Relaxed point defects in HfThSi2O8 (C2/c)

Each is one defect in a periodic cell, named by the atoms that it adds and removes. Nearby atoms may have rearranged, and its site needn't be the most stable one. Unless it was free, the lattice is the bulk crystal's, which may come from another functional.

N in place of one O atom (Hf8NO63Si16Th8, charge -1), loosely relaxed in r2SCAN:
96
Lattice="-0.0273 6.8708 -6.8705 0.0273 6.8708 6.8705 12.2919 0 0.0492" pbc="T T T"
O 0.202 8.595 -4.764
O 11.941 5.11 -4.747
O 5.913 5.171 -4.564
O 6.523 8.601 -4.491
Si 0.696 5.062 -3.557
O 1.735 3.798 -3.456
O 1.753 6.308 -3.481
Si 11.446 8.483 -3.471
Th 2.286 8.641 -3.494
O 8.065 4.069 -3.366
Th 3.83 5.105 -3.373
Hf 9.983 5.186 -3.431
O 7.996 6.522 -3.369
O 10.405 7.231 -3.433
O 4.368 7.433 -3.378
Hf 8.436 8.562 -3.39
O 10.335 9.679 -3.407
O 4.397 9.954 -3.403
Si 6.961 5.27 -3.313
Si 5.42 8.68 -3.293
O 11.886 5.148 -2.307
O 0.207 8.56 -2.272
O 5.923 5.205 -2.048
O 6.463 8.619 -2.044
O 2.776 1.735 -1.386
O 3.312 12.045 -1.364
O 9.418 5.211 -1.335
O 8.869 8.605 -1.326
O 8.957 1.737 -1.114
O 3.469 5.131 -1.078
O 2.85 8.572 -1.148
O 9.606 11.98 -1.061
Si 3.767 1.796 -0.103
Si 8.392 5.269 -0.062
Si 9.923 8.675 -0.078
Si 2.28 12.103 -0.094
O 4.836 0.554 -0.014
Hf 0.661 1.608 -0.012
O 4.803 3.072 0.007
O 1.322 3.789 0.024
O 7.275 4.074 -0.002
Th 11.531 5.102 -0.009
Hf 5.368 5.177 0.043
O 1.324 6.315 0.039
O 7.342 6.514 -0.011
O 10.97 7.421 0.004
Hf 6.918 8.554 0.003
O 5.01 9.669 0.048
O 10.951 9.933 0.026
O 1.175 10.914 -0.032
Th 5.395 11.973 -0.036
O 1.277 13.366 -0.046
N 11.163 0.369 0.073
Si 10.047 1.592 0.131
Th 6.911 1.769 0.083
O 11.095 2.866 0.075
Si 2.355 5.049 0.121
O 4.936 7.221 0.054
Si 3.893 8.473 0.106
Th 0.754 8.647 0.052
O 7.479 10.657 0.05
Hf 11.543 12.136 0.059
O 7.466 13.174 0.064
Si 8.521 11.924 0.151
O 2.671 1.709 1.098
O 8.814 8.59 1.123
O 9.433 5.181 1.194
O 3.331 12.01 1.159
O 8.979 1.703 1.401
O 3.416 5.122 1.366
O 2.866 8.538 1.377
O 9.537 11.978 1.416
O 5.825 5.127 2.092
O 6.371 8.538 2.091
O 12.085 5.183 2.325
O 0.406 8.601 2.343
Si 6.876 5.065 3.338
O 7.899 3.793 3.443
Hf 3.862 5.185 3.418
O 7.927 6.311 3.427
O 4.302 7.221 3.402
Si 5.334 8.476 3.355
Th 8.465 8.643 3.427
O 4.232 9.68 3.403
O 1.961 4.073 3.456
Th 10.014 5.112 3.533
Si 0.85 5.269 3.52
O 1.894 6.517 3.474
O 10.545 7.443 3.52
Hf 2.315 8.565 3.477
O 10.565 9.954 3.501
Si 11.602 8.688 3.598
O 5.772 5.142 4.536
O 6.379 8.574 4.608
O 12.114 5.184 4.83
O 0.38 8.65 4.775

N in place of one O atom (Hf8NO63Si16Th8, charge +1), loosely relaxed in r2SCAN:
96
Lattice="-0.0273 6.8708 -6.8705 0.0273 6.8708 6.8705 12.2919 0 0.0492" pbc="T T T"
O 0.195 8.552 -4.808
O 11.991 5.128 -4.743
O 5.901 5.129 -4.557
O 6.516 8.608 -4.526
Si 0.707 5.069 -3.522
Si 11.446 8.479 -3.498
Th 2.283 8.629 -3.479
O 10.34 9.684 -3.469
O 1.732 3.796 -3.409
O 8.075 4.077 -3.354
Hf 9.995 5.195 -3.374
O 1.764 6.311 -3.433
O 7.987 6.521 -3.381
O 10.403 7.231 -3.449
O 4.363 7.432 -3.403
Hf 8.435 8.556 -3.428
O 4.382 9.954 -3.408
Th 3.824 5.11 -3.334
Si 6.953 5.268 -3.304
Si 5.409 8.682 -3.324
O 11.881 5.165 -2.277
O 0.188 8.55 -2.28
O 6.446 8.613 -2.064
O 5.929 5.216 -2.023
O 8.893 8.607 -1.427
O 2.72 1.746 -1.349
O 9.418 5.208 -1.304
O 3.282 12.092 -1.341
O 8.976 1.683 -1.14
O 3.463 5.13 -1.053
O 2.83 8.58 -1.141
O 9.63 12.04 -1.025
Si 9.909 8.842 -0.187
Si 3.766 1.797 -0.103
O 11.022 10.039 -0.134
Si 2.243 12.159 -0.079
O 4.827 0.544 -0.03
Hf 0.756 1.716 -0.03
O 4.817 3.053 0
O 1.308 3.81 0.034
O 7.268 4.038 0.006
Th 11.508 5.146 0.018
Si 8.393 5.222 -0.034
O 4.926 7.216 0.047
Hf 6.806 8.419 -0.035
O 5.015 9.66 0.037
O 1.16 10.949 -0.026
Th 5.305 11.977 -0.02
O 1.196 13.399 -0.028
O 11.109 0.398 0.055
Si 10.045 1.626 0.102
Th 6.912 1.738 0.064
O 11.133 2.842 0.056
Si 2.344 5.073 0.136
Hf 5.341 5.134 0.069
O 1.294 6.327 0.053
O 7.376 6.492 0.057
Si 3.872 8.472 0.107
Th 0.746 8.655 0.06
Hf 11.588 12.11 0.076
O 7.415 12.976 0.083
O 10.83 7.541 0.163
Si 8.632 11.937 0.234
O 7.867 10.393 0.36
N 8.633 9.227 0.976
O 2.668 1.73 1.096
O 9.437 5.126 1.215
O 3.294 12.065 1.173
O 8.996 1.646 1.361
O 3.404 5.122 1.378
O 2.861 8.547 1.382
O 9.66 12.075 1.447
O 5.806 5.123 2.111
O 6.331 8.493 2.087
O 12.071 5.179 2.335
O 0.408 8.629 2.346
Si 6.864 5.063 3.357
Hf 3.85 5.181 3.425
O 7.915 6.315 3.419
O 4.282 7.214 3.445
Si 5.317 8.462 3.367
Th 8.443 8.656 3.394
O 4.217 9.669 3.428
O 7.894 3.792 3.457
O 1.944 4.075 3.484
Th 9.995 5.112 3.547
Si 0.839 5.281 3.529
O 1.887 6.521 3.463
O 10.511 7.46 3.461
Hf 2.304 8.564 3.474
O 10.563 9.971 3.511
Si 11.585 8.693 3.589
O 5.771 5.12 4.575
O 6.387 8.583 4.607
O 12.103 5.243 4.847
O 0.336 8.608 4.792

N in place of one O atom (Hf8NO63Si16Th8, charge +3), loosely relaxed in r2SCAN:
96
Lattice="-0.0273 6.8708 -6.8705 0.0273 6.8708 6.8705 12.2919 0 0.0492" pbc="T T T"
O 11.856 8.404 -4.856
O 11.889 5.173 -4.782
O 5.876 5.203 -4.592
O 6.515 8.634 -4.495
Si 0.684 5.097 -3.601
O 1.722 3.823 -3.506
O 1.712 6.37 -3.527
Th 2.347 8.663 -3.468
O 8.064 4.078 -3.431
Th 3.81 5.129 -3.388
Hf 9.946 5.178 -3.405
O 7.957 6.541 -3.388
O 4.36 7.469 -3.377
O 4.378 9.98 -3.384
Si 6.936 5.278 -3.346
Si 11.31 8.444 -3.254
Si 5.41 8.714 -3.292
O 10.288 7.213 -3.199
Hf 8.341 8.592 -3.232
O 10.279 9.685 -3.197
O 11.885 5.147 -2.329
O 0.274 8.586 -2.336
O 5.927 5.189 -2.064
O 6.462 8.639 -2.045
O 2.815 1.8 -1.368
O 3.216 12.183 -1.363
O 9.435 5.16 -1.342
O 2.869 8.578 -1.168
O 8.803 8.609 -1.228
O 3.509 5.191 -1.079
O 9.589 11.761 -1.064
Hf 1.031 1.838 -0.282
N 10.487 0.296 -0.12
Si 3.858 1.85 -0.084
O 11.279 2.72 -0.064
Si 8.411 5.233 -0.068
O 10.992 7.416 -0.054
Si 2.173 12.246 -0.098
O 1.078 13.501 -0.054
O 4.898 0.608 0.02
O 4.883 3.104 0.031
O 1.392 3.852 -0.015
O 7.34 4.001 -0.044
Th 11.542 5.141 -0.041
Hf 5.419 5.205 0.029
O 1.316 6.348 0.029
O 7.354 6.473 0.002
O 4.984 7.255 0.048
Hf 6.881 8.538 0.028
Th 0.81 8.649 0.039
Si 9.912 8.63 -0.041
O 5.005 9.693 0.05
O 1.11 10.99 -0.04
Hf 11.467 11.88 0.036
Th 5.328 11.986 -0.042
O 7.49 13.184 -0.027
Th 6.947 1.755 0.145
Si 2.409 5.14 0.118
Si 3.92 8.485 0.084
O 10.962 9.885 0.089
O 7.431 10.636 0.141
Si 8.475 11.879 0.126
Si 10.579 1.744 0.996
O 2.686 1.775 1.069
O 3.24 12.155 1.14
O 9.479 5.128 1.171
O 8.829 8.544 1.171
O 2.876 8.545 1.345
O 3.425 5.178 1.378
O 9.556 12.095 1.354
O 9.083 1.857 1.525
O 5.832 5.145 2.08
O 6.387 8.546 2.13
O 12.061 5.134 2.312
O 0.409 8.637 2.279
Si 6.845 5.096 3.35
Hf 3.835 5.233 3.422
O 7.918 6.34 3.431
O 1.866 6.537 3.432
O 4.28 7.273 3.431
Si 5.35 8.502 3.405
Hf 2.358 8.569 3.375
Th 8.444 8.649 3.355
O 4.244 9.703 3.415
O 7.866 3.822 3.483
O 1.931 4.072 3.462
Th 9.976 5.127 3.521
Si 0.823 5.278 3.512
O 10.549 7.471 3.486
Si 11.609 8.709 3.529
O 10.552 9.96 3.512
O 5.726 5.189 4.54
O 6.435 8.593 4.649
O 0.424 8.626 4.691
O 12.071 5.232 4.839
O 9.638 7.46 5.927

N in place of one O atom (Hf8NO63Si16Th8, atomic moments summing to 0.7 μB), loosely relaxed in r2SCAN:
96
Lattice="-0.0273 6.8708 -6.8705 0.0273 6.8708 6.8705 12.2919 0 0.0492" pbc="T T T"
O 11.954 5.125 -4.769
O 0.162 8.518 -4.823
O 5.909 5.168 -4.571
O 6.52 8.605 -4.501
Si 0.699 5.062 -3.561
O 1.725 3.789 -3.453
O 1.755 6.306 -3.48
Si 11.442 8.47 -3.487
Th 2.295 8.632 -3.501
O 8.064 4.069 -3.371
Th 3.831 5.109 -3.377
Hf 9.968 5.183 -3.424
O 7.996 6.521 -3.378
O 10.394 7.228 -3.441
O 4.365 7.435 -3.384
Hf 8.419 8.565 -3.376
O 10.342 9.675 -3.411
O 4.389 9.953 -3.403
Si 6.956 5.271 -3.32
Si 5.418 8.682 -3.301
O 11.879 5.149 -2.319
O 0.216 8.566 -2.299
O 5.924 5.206 -2.051
O 6.467 8.619 -2.053
O 2.74 1.746 -1.368
O 3.298 12.055 -1.364
O 9.422 5.212 -1.338
O 8.873 8.61 -1.331
O 2.85 8.573 -1.154
O 8.981 1.752 -1.121
O 3.476 5.143 -1.08
O 9.631 12.01 -1.054
Si 3.775 1.809 -0.112
Si 8.394 5.272 -0.066
Si 9.92 8.669 -0.083
Si 2.27 12.125 -0.094
O 4.831 0.561 -0.028
Hf 0.761 1.679 -0.039
O 4.808 3.08 -0.009
O 1.333 3.803 0.016
O 7.281 4.073 -0.007
Th 11.525 5.124 -0.021
Hf 5.377 5.19 0.04
O 1.322 6.314 0.038
O 7.347 6.518 -0.014
O 4.944 7.23 0.048
O 10.982 7.432 -0.005
Hf 6.916 8.559 -0.003
O 5.013 9.674 0.041
O 10.959 9.928 0.017
O 7.489 10.667 0.038
O 1.165 10.918 -0.036
Th 5.396 11.973 -0.041
O 1.248 13.379 -0.042
N 11.116 0.373 0.086
Si 10.014 1.692 0.144
Th 6.896 1.772 0.084
O 11.134 2.876 0.08
Si 2.371 5.062 0.12
Si 3.9 8.478 0.098
Th 0.779 8.624 0.052
Si 8.524 11.938 0.147
Hf 11.547 11.989 0.06
O 7.473 13.189 0.065
O 2.674 1.732 1.089
O 8.819 8.594 1.118
O 9.441 5.181 1.188
O 3.32 12.019 1.156
O 8.989 1.739 1.414
O 3.417 5.127 1.37
O 2.869 8.541 1.369
O 9.555 11.977 1.406
O 5.825 5.128 2.088
O 6.368 8.542 2.089
O 12.079 5.18 2.329
O 0.412 8.597 2.342
Si 6.869 5.067 3.339
O 7.898 3.797 3.447
Hf 3.864 5.183 3.42
O 7.924 6.312 3.425
O 4.291 7.227 3.407
Si 5.333 8.475 3.355
Th 8.464 8.64 3.404
O 4.224 9.675 3.413
O 1.947 4.068 3.46
Th 10 5.111 3.524
Si 0.842 5.271 3.525
O 1.889 6.515 3.476
O 10.539 7.439 3.517
Hf 2.321 8.557 3.459
O 10.568 9.955 3.48
Si 11.595 8.684 3.587
O 5.765 5.147 4.539
O 6.383 8.573 4.607
O 12.107 5.202 4.848
O 0.337 8.62 4.796

N in place of one O atom (Hf8NO63Si16Th8, charge +2, atomic moments summing to 0.7 μB), loosely relaxed in r2SCAN:
96
Lattice="-0.0273 6.8708 -6.8705 0.0273 6.8708 6.8705 12.2919 0 0.0492" pbc="T T T"
O 0.193 8.459 -4.866
O 11.989 5.089 -4.717
O 5.921 5.114 -4.553
O 6.534 8.629 -4.5
Si 0.722 5.04 -3.493
O 10.416 7.197 -3.461
Si 11.46 8.448 -3.532
Th 2.298 8.619 -3.484
O 10.349 9.66 -3.475
O 1.736 3.765 -3.408
Th 3.845 5.094 -3.352
Hf 9.978 5.164 -3.351
O 1.76 6.291 -3.413
O 8.009 6.502 -3.37
O 4.38 7.433 -3.396
Hf 8.424 8.541 -3.391
O 4.391 9.955 -3.389
O 8.084 4.065 -3.347
Si 6.96 5.255 -3.296
Si 5.425 8.686 -3.301
O 11.885 5.12 -2.26
O 0.21 8.563 -2.319
O 6.482 8.616 -2.057
O 5.932 5.212 -2.025
O 2.728 1.75 -1.355
O 8.888 8.582 -1.366
O 9.44 5.188 -1.288
O 3.266 12.118 -1.343
O 8.876 1.852 -1.175
O 2.863 8.56 -1.152
O 3.473 5.179 -1.058
O 9.667 12.688 -0.865
O 4.835 0.583 -0.056
Hf 0.911 1.738 -0.068
Si 3.796 1.827 -0.127
Si 9.925 8.642 -0.121
O 10.929 9.955 -0.086
O 7.602 10.763 -0.082
Si 2.251 12.175 -0.07
Si 9.891 1.623 0.043
O 11.21 2.537 0.001
O 4.791 3.115 -0.022
O 1.347 3.793 0.026
O 7.269 4.106 0.038
Th 11.522 5.054 0.014
Si 8.391 5.282 -0.033
O 7.375 6.545 0.011
O 4.978 7.26 0.044
O 10.986 7.406 0.004
Th 0.8 8.558 0.022
Hf 6.925 8.561 -0.028
O 5.03 9.708 0.034
O 1.212 10.899 0.011
Th 5.36 12.01 -0.025
O 1.112 13.37 -0.023
Th 6.839 1.836 0.062
Si 2.38 5.073 0.139
Hf 5.378 5.227 0.065
O 1.277 6.275 0.061
Si 3.923 8.5 0.094
Hf 11.671 11.846 0.156
Si 8.457 12.058 0.332
O 7.407 13.267 0.264
O 2.706 1.733 1.082
O 8.826 8.636 1.081
O 9.459 5.145 1.211
O 3.296 12.121 1.176
O 8.993 1.663 1.373
O 3.414 5.14 1.387
O 2.871 8.531 1.35
O 9.611 11.946 1.443
O 5.825 5.135 2.112
O 6.368 8.549 2.067
O 12.06 5.137 2.347
O 0.404 8.6 2.315
Si 5.324 8.47 3.336
Si 6.866 5.062 3.365
Hf 3.851 5.181 3.433
O 4.269 7.225 3.394
Hf 2.322 8.536 3.432
Th 8.446 8.634 3.372
O 4.211 9.665 3.4
O 7.918 3.8 3.479
O 1.946 4.048 3.484
Th 10.003 5.089 3.493
O 7.944 6.294 3.453
O 1.855 6.497 3.485
O 10.541 7.411 3.536
O 10.581 9.936 3.504
Si 0.83 5.236 3.555
Si 11.606 8.658 3.585
O 5.76 5.154 4.564
O 6.373 8.565 4.583
O 0.374 8.559 4.78
O 12.069 5.132 4.873
N 10.514 6.78 6.637
